Relaxed structures from a DFT study of these cases:
- tricarbonyl(trimethylenemethane)ruthenium adsorbed on a full inhibitor layer of acetic acid (bound by AcOH + OH* → C2H3O2* + H2O; 4.1 per nm²) on amorphous TiO2 with 4.1 OH per nm²
- the reaction Ru(tmm)(CO)3 → Ru(tmm)(CO)2* + CO (Ru(tmm)(CO)3 = tricarbonyl(trimethylenemethane)ruthenium) at a full inhibitor layer of acetic acid (bound by AcOH + OH* → C2H3O2* + H2O; 4.1 per nm²) on amorphous TiO2 with 4.1 OH per nm²
- the reaction [C2H3O2]* + Ru(tmm)(CO)3 → [C2H3O2]Ru(tmm)(CO)2* + CO (Ru(tmm)(CO)3 = tricarbonyl(trimethylenemethane)ruthenium) at a full inhibitor layer of acetic acid (bound by AcOH + OH* → C2H3O2* + H2O; 4.1 per nm²) on amorphous TiO2 with 4.1 OH per nm²
- tricarbonyl(trimethylenemethane)ruthenium adsorbed on a full inhibitor layer of acetic acid (bound by AcOH + OH* → C2H3O2* + H2O; 4.1 per nm²), less one molecule per cell, on amorphous TiO2 with 4.1 OH per nm²
- the reaction O-H* + Ru(tmm)(CO)3 → O-Ru(CO)3(tmm·H)* (Ru(tmm)(CO)3 = tricarbonyl(trimethylenemethane)ruthenium) at a full inhibitor layer of acetic acid (bound by AcOH + OH* → C2H3O2* + H2O; 4.1 per nm²), less one molecule per cell, on amorphous TiO2 with 4.1 OH per nm²
- the reaction Ru(tmm)(CO)3 → Ru(tmm)(CO)2* + CO (Ru(tmm)(CO)3 = tricarbonyl(trimethylenemethane)ruthenium) at a full inhibitor layer of acetic acid (bound by AcOH + OH* → C2H3O2* + H2O; 4.1 per nm²), less one molecule per cell, on amorphous TiO2 with 4.1 OH per nm²
- the reaction [C2H3O2]* + Ru(tmm)(CO)3 → [C2H3O2]Ru(tmm)(CO)2* + CO (Ru(tmm)(CO)3 = tricarbonyl(trimethylenemethane)ruthenium) at a full inhibitor layer of acetic acid (bound by AcOH + OH* → C2H3O2* + H2O; 4.1 per nm²), less one molecule per cell, on amorphous TiO2 with 4.1 OH per nm²

They can include metastable forms and reference structures, such as a clean host or a free molecule. Learned potentials proposed many of the starting structures, and made any amorphous part.

A slab (C19H24O84RuTi36), relaxed in r2SCAN+rVV10 with the first 47 atoms held:
164
Lattice="13 0 0 -6.5 11.2583 0 0 0 30" pbc="T T F"
O 7.145 3.862 6
O -3.152 5.491 6.403
O 4.19 3.112 6.476
O 3.922 0.177 6.751
Ti 8.773 4.061 6.781
O -2.293 8.465 6.923
O 9.6 2.466 7.042
Ti 5.65 3.967 7.07
Ti -2.344 6.75 7.475
Ti 3.905 1.723 7.724
O 5.365 5.664 7.66
Ti -2.189 10.043 7.885
O -0.652 6.258 7.987
Ti 9.406 1.253 8.396
O 8.118 4.448 8.43
O 4.618 8.38 8.356
O 4.009 11.092 8.418
O 5.609 2.754 8.466
O 7.615 0.843 8.588
O 2.293 1.978 8.579
O -0.467 9.516 8.633
O -3.709 9.711 8.83
Ti 5.281 6.845 9.042
O 4.681 0.531 9.054
O -3.212 6.684 9.059
O 7.301 7.459 9.077
O 1.489 4.777 9.332
O 6.505 10.214 9.357
Ti 4.756 9.804 9.48
Ti 6.247 1.338 9.596
Ti 8.244 5.801 9.605
Ti 0.101 5.889 9.558
Ti -5.105 9.102 9.731
O 9.809 2.031 9.945
O 3.756 6.204 9.909
Ti 1.299 1.832 10.098
Ti 0.307 9.35 10.187
O 2.165 9.78 10.227
O -0.526 1.768 10.281
O 6.402 5.481 10.282
O 0.693 7.411 10.531
Ti 2.87 4.807 10.566
O -1.097 5.112 10.661
O 4.293 3.589 10.766
O 5.373 8.192 10.752
O -0.17 11.157 10.923
O 1.778 0.325 10.963
O 8.952 4.972 11.125
Ti 10.961 1.422 11.193
O 6.762 2.584 11.184
O 4.351 10.739 11.239
O 1.827 3.091 11.312
O -1.356 8.937 11.301
O -4.359 8.712 11.397
Ti 5.788 4.273 11.451
Ti -2.416 4.835 11.858
Ti 2.644 10.221 11.929
O 1.959 5.51 12.094
O 8.823 0.797 12.212
O 10.853 2.942 12.252
O 4.693 5.744 12.294
Ti 1.57 7.329 12.272
O 3.158 8.161 12.34
Ti -2.83 8.533 12.294
O 0.932 9.328 12.337
Ti 5.171 7.676 12.421
O -2.457 6.7 12.503
Ti 2.323 0.202 12.73
Ti -0.676 10.364 12.684
Ti 7.472 1.853 12.791
O -2.581 10.535 12.79
O 6.862 7.232 12.961
Ti 1.822 3.513 13.167
O 6.1 4.036 13.412
O 6.306 0.696 13.484
O 5.536 9.305 13.493
O 11.44 0.944 13.596
O 2.298 1.789 13.584
O 0.169 3.725 13.69
O -5.182 10.399 13.694
O -2.283 4.684 13.791
O -3.706 8.164 14.049
Ti 7.453 8.584 14.017
O 3.021 10.063 13.982
Ti -1.435 2.842 14.113
Ti 4.628 5.155 14.068
O 1.252 7.36 14.108
O -0.892 9.046 14.112
O 8.178 2.712 14.298
O 3.113 4.294 14.286
Ti -3.008 6.32 14.339
O 4.285 7.064 14.363
Ti 4.777 10.65 14.53
O 8.366 5.607 14.782
Ti 2.92 8.391 14.833
Ti 7.2 4.286 15.14
Ti -0.256 7.852 15.277
O -0.016 2.051 15.542
O -1.675 6.775 15.484
O 10.546 2.856 15.594
O 5.715 5.45 15.631
H 4.051 1.019 15.685
O 5.818 2.753 15.744
O 6.843 8.098 15.681
O 6.189 11.101 15.805
O 4.294 8.983 15.895
H -1.341 10.892 15.889
C 0.311 0.949 16.012
O 1.414 9.159 16.01
O 10.072 0.29 16.137
C 6.062 1.565 16.068
Ti 8.907 2.271 16.104
Ti 5.313 7.334 16.122
C 4.906 0.632 16.235
O 7.24 1.108 16.282
O 2.93 6.894 16.394
O 0.758 6.476 16.576
O 8.104 3.726 16.672
H 2.157 1.712 16.757
C 1.954 6.181 16.803
H -4.491 11.179 16.795
C 1.492 0.87 16.931
O -0.469 8.891 17.033
C 0.732 9.27 17.098
H 4.653 0.566 17.297
C 10.2 0.49 17.391
H 1.512 4.198 17.423
H 3.264 4.593 17.395
H -1.218 4.84 17.367
O -3.985 7.212 17.482
C 2.263 4.963 17.615
O 9.547 1.461 17.883
H 4.794 9.965 17.867
H 1.138 0.913 17.964
O 5.401 7.198 17.96
H -1.648 3.242 18.176
C -1.426 4.296 18.28
C -3.596 6.51 18.297
C 1.33 9.769 18.349
H 1.474 10.847 18.256
C 4.563 10.936 18.29
H 11.993 0.229 18.447
H 2.295 9.283 18.506
H 2.205 5.239 18.672
H -0.573 6.774 18.74
C 4.723 7.015 19.094
H 0.662 9.568 19.183
H 4.075 10.843 19.258
O 3.715 7.631 19.358
C -0.881 4.772 19.512
H 5.436 5.041 19.461
Ru -2.875 5.356 19.643
C -0.794 6.195 19.628
O 7.841 3.321 19.727
C 8.695 4.079 19.655
C 5.362 5.994 19.988
H 6.385 6.302 20.215
H -1.551 3.033 20.626
H -0.493 6.622 20.577
C -1.345 4.096 20.686
H 4.792 5.879 20.905
C -3.496 6.34 21.152
H -1.049 4.471 21.657
O -3.843 6.941 22.065

A slab (C19H24O84RuTi36), relaxed in r2SCAN+rVV10 with the first 47 atoms held:
164
Lattice="13 0 0 -6.5 11.2583 0 0 0 30" pbc="T T F"
O 7.145 3.862 6
O -3.152 5.491 6.403
O 4.19 3.112 6.476
O 3.922 0.177 6.751
Ti 8.773 4.061 6.781
O -2.293 8.465 6.923
O 9.6 2.466 7.042
Ti 5.65 3.967 7.07
Ti -2.344 6.75 7.475
Ti 3.905 1.723 7.724
O 5.365 5.664 7.66
Ti -2.189 10.043 7.885
O -0.652 6.258 7.987
Ti 9.406 1.253 8.396
O 8.118 4.448 8.43
O 4.618 8.38 8.356
O 4.009 11.092 8.418
O 5.609 2.754 8.466
O 7.615 0.843 8.588
O 2.293 1.978 8.579
O -0.467 9.516 8.633
O -3.709 9.711 8.83
Ti 5.281 6.845 9.042
O 4.681 0.531 9.054
O -3.212 6.684 9.059
O 7.301 7.459 9.077
O 1.489 4.777 9.332
O 6.505 10.214 9.357
Ti 4.756 9.804 9.48
Ti 6.247 1.338 9.596
Ti 8.244 5.801 9.605
Ti 0.101 5.889 9.558
Ti -5.105 9.102 9.731
O 9.809 2.031 9.945
O 3.756 6.204 9.909
Ti 1.299 1.832 10.098
Ti 0.307 9.35 10.187
O 2.165 9.78 10.227
O -0.526 1.768 10.281
O 6.402 5.481 10.282
O 0.693 7.411 10.531
Ti 2.87 4.807 10.566
O -1.097 5.112 10.661
O 4.293 3.589 10.766
O 5.373 8.192 10.752
O -0.17 11.157 10.923
O 1.778 0.325 10.963
O 8.952 4.967 11.123
Ti 10.961 1.424 11.194
O 6.763 2.584 11.183
O 4.35 10.741 11.24
O 1.824 3.091 11.314
O -1.357 8.936 11.302
Ti 5.79 4.272 11.45
O -4.358 8.714 11.397
Ti -2.417 4.833 11.858
Ti 2.64 10.231 11.93
O 1.959 5.511 12.094
O 8.823 0.807 12.211
O 10.864 2.941 12.256
O 4.694 5.739 12.292
Ti 1.569 7.328 12.268
Ti -2.829 8.533 12.298
O 0.932 9.33 12.336
Ti 5.171 7.672 12.42
O 3.158 8.162 12.357
O -2.466 6.699 12.5
Ti 2.319 0.195 12.731
Ti -0.676 10.37 12.681
Ti 7.473 1.865 12.797
O -2.582 10.538 12.789
O 6.864 7.224 12.959
Ti 1.825 3.504 13.172
O 6.114 4.036 13.41
O 6.309 0.704 13.481
O 5.537 9.296 13.492
O 11.449 0.946 13.604
O 2.297 1.782 13.584
O 0.177 3.718 13.718
O -5.182 10.389 13.697
O -2.287 4.681 13.79
Ti 7.446 8.574 14.019
O 3.023 10.074 13.972
Ti -1.427 2.838 14.124
Ti 4.637 5.146 14.067
O 1.249 7.356 14.104
O -3.711 8.163 14.054
O -0.892 9.058 14.105
O 8.19 2.722 14.302
O 3.122 4.283 14.28
Ti -3.004 6.315 14.34
O 4.288 7.055 14.358
Ti 4.779 10.649 14.531
O 8.374 5.618 14.823
Ti 2.921 8.393 14.806
Ti 7.21 4.285 15.153
Ti -0.247 7.865 15.27
O -1.66 6.785 15.458
O 0.01 2.016 15.57
O 10.561 2.864 15.608
O 5.713 5.445 15.636
O 5.823 2.757 15.741
O 6.826 8.076 15.686
H 4.025 1.082 15.79
H -1.38 10.929 15.828
O 6.189 11.067 15.803
O 4.288 8.98 15.882
C 0.32 0.908 16.032
O 1.435 9.177 15.989
O 10.08 0.295 16.134
C 6.065 1.571 16.07
Ti 8.921 2.27 16.111
Ti 5.281 7.323 16.123
C 4.904 0.647 16.257
O 7.243 1.109 16.274
O 2.927 6.89 16.369
O 0.75 6.527 16.609
H -4.383 11.204 16.618
O 8.099 3.713 16.685
C 1.944 6.208 16.812
C 1.492 0.774 16.955
H 2.064 1.697 16.997
O -0.46 8.955 16.992
C 0.746 9.32 17.066
H -4.548 8.253 17.177
H 4.724 0.507 17.327
H -2.755 8.672 17.272
C 10.205 0.494 17.391
H 1.496 4.22 17.397
H 3.245 4.617 17.427
C 2.238 4.985 17.623
C -3.582 8.076 17.632
H 4.874 10.01 17.848
O 9.539 1.458 17.881
H 1.136 0.509 17.954
O 5.351 7.187 17.969
C -3.312 6.776 18.168
H 1.449 10.914 18.219
H 7.587 6.276 18.307
C 1.328 9.833 18.315
C 4.576 10.954 18.289
H 11.964 0.292 18.508
H 2.302 9.368 18.476
H -1.223 7.201 18.56
H 2.149 5.249 18.68
C 8.56 6.128 18.758
C -2.092 6.652 18.897
C 4.625 7.071 19.086
H 0.66 9.626 19.147
H 4.065 10.801 19.238
H 8.711 5.188 19.274
O 3.611 7.706 19.27
H -1.902 5.731 19.434
H 5.356 5.13 19.583
Ru -3.672 7.941 19.855
C 7.669 8.86 20.044
C 5.209 6.098 20.066
C -2.522 9.436 20.141
O 6.667 9.415 20.121
O -1.802 10.324 20.238
H 6.198 6.446 20.373
H 4.562 6 20.933
C -3.594 7.16 21.605
O -3.537 6.659 22.633

A slab (C19H24O84RuTi36), relaxed in r2SCAN+rVV10 with the first 47 atoms held:
164
Lattice="13 0 0 -6.5 11.2583 0 0 0 30" pbc="T T F"
O 7.145 3.862 6
O -3.152 5.491 6.403
O 4.19 3.112 6.476
O 3.922 0.177 6.751
Ti 8.773 4.061 6.781
O -2.293 8.465 6.923
O 9.6 2.466 7.042
Ti 5.65 3.967 7.07
Ti -2.344 6.75 7.475
Ti 3.905 1.723 7.724
O 5.365 5.664 7.66
Ti -2.189 10.043 7.885
O -0.652 6.258 7.987
Ti 9.406 1.253 8.396
O 8.118 4.448 8.43
O 4.618 8.38 8.356
O 4.009 11.092 8.418
O 5.609 2.754 8.466
O 7.615 0.843 8.588
O 2.293 1.978 8.579
O -0.467 9.516 8.633
O -3.709 9.711 8.83
Ti 5.281 6.845 9.042
O 4.681 0.531 9.054
O -3.212 6.684 9.059
O 7.301 7.459 9.077
O 1.489 4.777 9.332
O 6.505 10.214 9.357
Ti 4.756 9.804 9.48
Ti 6.247 1.338 9.596
Ti 8.244 5.801 9.605
Ti 0.101 5.889 9.558
Ti -5.105 9.102 9.731
O 9.809 2.031 9.945
O 3.756 6.204 9.909
Ti 1.299 1.832 10.098
Ti 0.307 9.35 10.187
O 2.165 9.78 10.227
O -0.526 1.768 10.281
O 6.402 5.481 10.282
O 0.693 7.411 10.531
Ti 2.87 4.807 10.566
O -1.097 5.112 10.661
O 4.293 3.589 10.766
O 5.373 8.192 10.752
O -0.17 11.157 10.923
O 1.778 0.325 10.963
O 8.95 4.968 11.122
Ti 10.961 1.414 11.191
O 6.761 2.587 11.189
O 4.355 10.733 11.239
O 1.827 3.089 11.312
O -1.358 8.934 11.302
O -4.365 8.703 11.395
Ti 5.785 4.277 11.457
Ti -2.418 4.829 11.852
Ti 2.649 10.188 11.925
O 1.955 5.507 12.098
O 8.825 0.771 12.223
O 10.849 2.935 12.248
O 3.156 8.147 12.232
O 4.682 5.756 12.298
Ti 1.575 7.333 12.279
Ti -2.834 8.529 12.289
O 0.929 9.321 12.336
Ti 5.153 7.685 12.419
O -2.463 6.695 12.497
Ti 2.326 0.206 12.729
Ti -0.678 10.36 12.687
Ti 7.477 1.834 12.783
O -2.582 10.529 12.791
O 6.847 7.23 12.968
Ti 1.818 3.518 13.168
O 6.085 4.056 13.419
O 6.3 0.692 13.484
O 5.532 9.305 13.498
O 11.424 0.937 13.59
O 2.294 1.793 13.586
O 0.162 3.722 13.689
O -5.179 10.394 13.678
O -2.293 4.676 13.785
O -3.707 8.16 14.044
Ti 7.451 8.582 14.01
O 3.014 9.995 13.997
Ti -1.444 2.841 14.108
Ti 4.609 5.181 14.074
O 1.275 7.388 14.136
O -0.88 9.057 14.127
O 8.167 2.707 14.289
O 3.105 4.301 14.292
Ti -3.016 6.314 14.329
O 4.25 7.091 14.385
Ti 4.768 10.649 14.523
O 8.361 5.602 14.779
Ti 2.897 8.403 14.967
Ti 7.187 4.284 15.128
Ti -0.259 7.846 15.281
O -0.025 2.052 15.542
O -1.668 6.759 15.461
O 10.538 2.849 15.59
O 5.711 5.46 15.632
O 5.808 2.757 15.742
O 6.857 8.101 15.687
H 4.01 1.067 15.766
H -1.39 10.921 15.837
O 6.204 11.097 15.767
C 0.3 0.951 16.013
O 4.308 8.985 15.958
O 10.071 0.277 16.107
C 6.047 1.57 16.071
Ti 8.897 2.264 16.095
Ti 5.332 7.337 16.132
O 1.409 9.17 16.137
C 4.886 0.643 16.25
O 7.224 1.105 16.277
O 2.917 6.872 16.454
O 0.738 6.477 16.605
O 8.098 3.717 16.663
C 1.928 6.165 16.841
H -4.492 11.218 16.808
H 2.064 1.751 16.915
C 1.434 0.868 16.986
O -0.545 8.878 17.023
C 0.638 9.289 17.162
H 4.69 0.518 17.319
C 10.179 0.443 17.371
H 3.193 4.523 17.371
H -1.234 4.835 17.385
H 1.428 4.198 17.479
O -3.958 7.239 17.456
C 2.217 4.931 17.636
H 5.449 10.608 17.822
O 9.538 1.42 17.868
H 1.019 0.804 17.996
O 5.411 7.186 17.975
H -1.691 3.242 18.19
C -1.459 4.294 18.296
C -3.595 6.533 18.279
H 3.983 9.845 18.345
C 4.475 10.817 18.259
H 1.46 10.857 18.308
C 1.117 9.831 18.447
H 2.222 5.207 18.695
H -0.583 6.762 18.763
H 1.957 9.22 18.791
C 4.689 7.025 19.082
H 11.059 0.012 19.243
H 0.313 9.808 19.178
O 3.688 7.669 19.312
C -0.924 4.765 19.534
H 5.347 5.036 19.475
C 8.65 4.104 19.632
Ru -2.911 5.372 19.639
C -0.822 6.188 19.649
O 7.793 3.348 19.692
C 5.264 5.989 20.002
H 6.279 6.278 20.28
H -1.628 3.036 20.642
H -0.527 6.613 20.601
C -1.412 4.096 20.703
H 4.648 5.882 20.891
C -3.546 6.364 21.137
H -1.125 4.47 21.678
O -3.899 6.97 22.044

A slab (C12H18O81Ti36), relaxed in r2SCAN+rVV10 with the first 47 atoms held:
147
Lattice="13 0 0 -6.5 11.2583 0 0 0 27.5" pbc="T T F"
O 7.145 3.862 6
O -3.152 5.491 6.403
O 4.19 3.112 6.476
O 3.922 0.177 6.751
Ti 8.773 4.061 6.781
O -2.293 8.465 6.923
O 9.6 2.466 7.042
Ti 5.65 3.967 7.069
Ti -2.344 6.75 7.476
Ti 3.905 1.723 7.724
O 5.365 5.664 7.66
Ti -2.189 10.043 7.885
O -0.652 6.258 7.987
Ti 9.406 1.253 8.396
O 8.118 4.448 8.43
O 4.618 8.38 8.356
O 4.009 11.092 8.418
O 5.609 2.754 8.466
O 7.615 0.843 8.588
O 2.293 1.978 8.579
O -0.467 9.516 8.633
O -3.709 9.711 8.83
Ti 5.281 6.845 9.042
O 4.681 0.531 9.054
O -3.212 6.684 9.059
O 7.301 7.459 9.077
O 1.489 4.777 9.332
O 6.505 10.214 9.357
Ti 4.756 9.804 9.48
Ti 6.247 1.338 9.596
Ti 8.244 5.801 9.605
Ti 0.101 5.889 9.558
Ti -5.105 9.102 9.731
O 9.809 2.031 9.945
O 3.756 6.204 9.909
Ti 1.299 1.832 10.098
Ti 0.307 9.35 10.187
O 2.165 9.78 10.227
O -0.526 1.768 10.281
O 6.402 5.481 10.282
O 0.693 7.411 10.531
Ti 2.87 4.807 10.566
O -1.097 5.112 10.661
O 4.293 3.589 10.766
O 5.373 8.192 10.752
O -0.17 11.157 10.923
O 1.778 0.325 10.963
O 8.953 4.97 11.124
Ti 10.961 1.422 11.194
O 6.764 2.584 11.183
O 4.35 10.74 11.24
O 1.826 3.091 11.311
O -1.356 8.937 11.301
O -4.362 8.713 11.396
Ti 5.79 4.271 11.451
Ti -2.414 4.833 11.858
Ti 2.641 10.22 11.93
O 1.959 5.509 12.095
O 8.821 0.797 12.215
O 10.855 2.94 12.256
O 4.696 5.743 12.294
Ti 1.566 7.328 12.274
O 3.156 8.157 12.34
Ti -2.831 8.532 12.291
O 0.93 9.328 12.335
Ti 5.169 7.676 12.422
O -2.459 6.7 12.498
Ti 2.324 0.203 12.729
Ti -0.676 10.367 12.684
Ti 7.473 1.859 12.796
O -2.581 10.536 12.787
O 6.86 7.232 12.966
Ti 1.825 3.512 13.167
O 6.108 4.034 13.411
O 6.305 0.703 13.481
O 5.535 9.301 13.497
O 11.435 0.943 13.603
O 2.306 1.789 13.582
O 0.173 3.717 13.699
O -5.182 10.402 13.696
O -2.278 4.685 13.792
O -3.709 8.168 14.042
Ti 7.452 8.587 14.018
O 3.015 10.055 13.983
Ti -1.433 2.84 14.121
Ti 4.634 5.152 14.067
O 1.242 7.362 14.108
O -0.89 9.061 14.114
O 8.185 2.714 14.306
O 3.118 4.291 14.284
Ti -3.01 6.318 14.334
O 4.286 7.06 14.366
Ti 4.767 10.648 14.531
O 8.368 5.612 14.8
Ti 2.914 8.383 14.838
Ti 7.207 4.284 15.148
Ti -0.269 7.862 15.285
O 0.001 2.029 15.544
O -1.707 6.811 15.486
O 10.556 2.858 15.606
O 5.717 5.448 15.633
H 4.052 1.037 15.686
O 5.821 2.756 15.748
O 6.865 8.093 15.695
O 6.18 11.082 15.802
O 4.289 8.975 15.896
H -1.345 10.9 15.853
C 0.321 0.921 16.002
O 1.418 9.157 16.012
O 10.07 0.289 16.137
C 6.065 1.566 16.065
Ti 8.916 2.273 16.115
Ti 5.323 7.337 16.112
C 4.907 0.634 16.222
O 7.242 1.108 16.283
O 2.906 6.875 16.388
O 0.727 6.48 16.564
H -4.397 11.19 16.586
O 8.102 3.721 16.683
H 2.123 1.706 16.843
C 1.92 6.16 16.768
C 1.522 0.802 16.888
O -0.469 8.916 17.032
C 0.738 9.268 17.1
H 4.66 0.544 17.284
H 1.431 4.164 17.298
H 3.191 4.504 17.25
C 10.194 0.484 17.394
C 2.209 4.894 17.515
H 1.195 0.629 17.916
O 9.533 1.449 17.888
O 5.375 7.193 17.948
H 4.803 9.966 17.863
H 1.498 10.821 18.278
C 4.562 10.933 18.29
C 1.349 9.742 18.356
H 11.983 0.237 18.453
H 2.314 9.251 18.498
H 2.188 5.119 18.584
H 5.172 4.768 18.921
C 4.654 6.83 19.012
H 0.688 9.53 19.192
H 4.072 10.832 19.257
O 3.704 7.47 19.402
C 5.169 5.576 19.656
H 6.207 5.722 19.958
H 4.56 5.308 20.515

A slab (C19H24O84RuTi36), relaxed in r2SCAN+rVV10 with the first 47 atoms held:
164
Lattice="13 0 0 -6.5 11.2583 0 0 0 30" pbc="T T F"
O 7.145 3.862 6
O -3.152 5.491 6.403
O 4.19 3.112 6.476
O 3.922 0.177 6.751
Ti 8.773 4.061 6.781
O -2.293 8.465 6.923
O 9.6 2.466 7.042
Ti 5.65 3.967 7.07
Ti -2.344 6.75 7.475
Ti 3.905 1.723 7.724
O 5.365 5.664 7.66
Ti -2.189 10.043 7.885
O -0.652 6.258 7.987
Ti 9.406 1.253 8.396
O 8.118 4.448 8.43
O 4.618 8.38 8.356
O 4.009 11.092 8.418
O 5.609 2.754 8.466
O 7.615 0.843 8.588
O 2.293 1.978 8.579
O -0.467 9.516 8.633
O -3.709 9.711 8.83
Ti 5.281 6.845 9.042
O 4.681 0.531 9.054
O -3.212 6.684 9.059
O 7.301 7.459 9.077
O 1.489 4.777 9.332
O 6.505 10.214 9.357
Ti 4.756 9.804 9.48
Ti 6.247 1.338 9.596
Ti 8.244 5.801 9.605
Ti 0.101 5.889 9.558
Ti -5.105 9.102 9.731
O 9.809 2.031 9.945
O 3.756 6.204 9.909
Ti 1.299 1.832 10.098
Ti 0.307 9.35 10.187
O 2.165 9.78 10.227
O -0.526 1.768 10.281
O 6.402 5.481 10.282
O 0.693 7.411 10.531
Ti 2.87 4.807 10.566
O -1.097 5.112 10.661
O 4.293 3.589 10.766
O 5.373 8.192 10.752
O -0.17 11.157 10.923
O 1.778 0.325 10.963
O 8.951 4.981 11.129
Ti 10.964 1.426 11.198
O 6.754 2.591 11.2
O 4.343 10.744 11.236
O 1.83 3.09 11.311
O -1.357 8.937 11.301
O -4.355 8.705 11.395
Ti 5.785 4.283 11.462
Ti -2.416 4.845 11.86
Ti 2.635 10.236 11.927
O 1.959 5.51 12.094
O 8.815 0.814 12.214
O 10.855 2.954 12.245
O 4.683 5.728 12.296
Ti 1.562 7.326 12.272
Ti -2.826 8.53 12.299
O 0.929 9.331 12.337
Ti 5.167 7.665 12.416
O 3.149 8.16 12.352
O -2.441 6.7 12.515
Ti 2.323 0.199 12.729
Ti -0.676 10.364 12.686
Ti 7.466 1.868 12.804
O -2.581 10.534 12.791
O 6.855 7.207 12.949
Ti 1.831 3.512 13.166
O 6.302 0.705 13.484
O 6.121 4.063 13.453
O 5.539 9.299 13.453
O 11.457 0.954 13.554
O 2.295 1.788 13.584
O 0.174 3.742 13.679
O -5.181 10.389 13.681
O -2.296 4.679 13.796
O -3.714 8.148 14.048
Ti 7.446 8.569 13.999
O 3.023 10.082 13.954
Ti -1.416 2.846 14.097
Ti 4.632 5.166 14.083
O 1.244 7.358 14.108
O -0.899 9.041 14.104
O 8.172 2.728 14.323
O 3.127 4.285 14.285
Ti -3.002 6.315 14.352
O 4.283 7.071 14.35
Ti 4.792 10.649 14.482
O 8.369 5.6 14.84
Ti 2.907 8.401 14.799
Ti 7.188 4.311 15.205
Ti -0.261 7.856 15.284
O 0.012 2.039 15.511
O -1.679 6.776 15.49
O 10.578 2.842 15.59
O 6.8 8.095 15.64
H 4.06 1.089 15.692
O 5.694 5.469 15.673
O 5.856 2.785 15.826
O 6.2 11.092 15.754
O 4.287 9.011 15.855
H -1.372 10.927 15.89
C 0.33 0.933 15.976
O 1.413 9.183 15.993
O 10.098 0.29 16.074
C 6.079 1.576 16.097
Ti 8.939 2.238 16.056
Ti 5.265 7.357 16.138
C 4.9 0.671 16.242
O 7.248 1.091 16.272
O 2.934 6.934 16.366
O 0.769 6.514 16.613
O 8.195 3.693 16.748
H -4.423 11.187 16.652
H 2.122 1.717 16.832
C 1.969 6.228 16.823
C 1.506 0.825 16.895
H 2.993 4.39 17.038
O -0.486 8.933 16.994
C 0.712 9.32 17.067
C 10.239 0.463 17.332
H 4.635 0.604 17.301
O -4.171 7.817 17.546
C 2.334 5.027 17.633
C 8.565 6.712 17.745
H 5.103 10.101 17.705
O 9.557 1.398 17.844
H 1.145 0.708 17.92
H 1.444 4.48 17.931
O 5.35 7.436 17.978
H -2.055 3.827 18.231
H 1.498 10.914 18.176
C 4.641 10.937 18.215
C 1.276 9.856 18.316
Ru 8.384 5 18.512
H 2.899 5.352 18.508
H 2.197 9.314 18.543
H 11.904 0.364 18.591
H -1.823 5.621 18.571
C -2.401 4.72 18.741
C 6.554 4.914 18.96
H 0.562 9.73 19.124
H 4.066 10.606 19.081
C 4.802 7.727 19.155
O 3.604 7.749 19.338
O 5.474 4.803 19.353
H 9.288 2.51 19.629
C 9.829 4.591 19.934
H 6.331 8.981 19.917
C 8.982 3.453 20.055
C 0.428 6.908 20.084
H -3.29 6.75 20.219
H 6.598 7.28 20.218
C 5.829 8.053 20.199
C 9.183 5.811 20.35
O 0.785 5.909 20.461
H 8.303 3.413 20.898
H 8.515 5.768 21.203
H 5.36 8.165 21.173
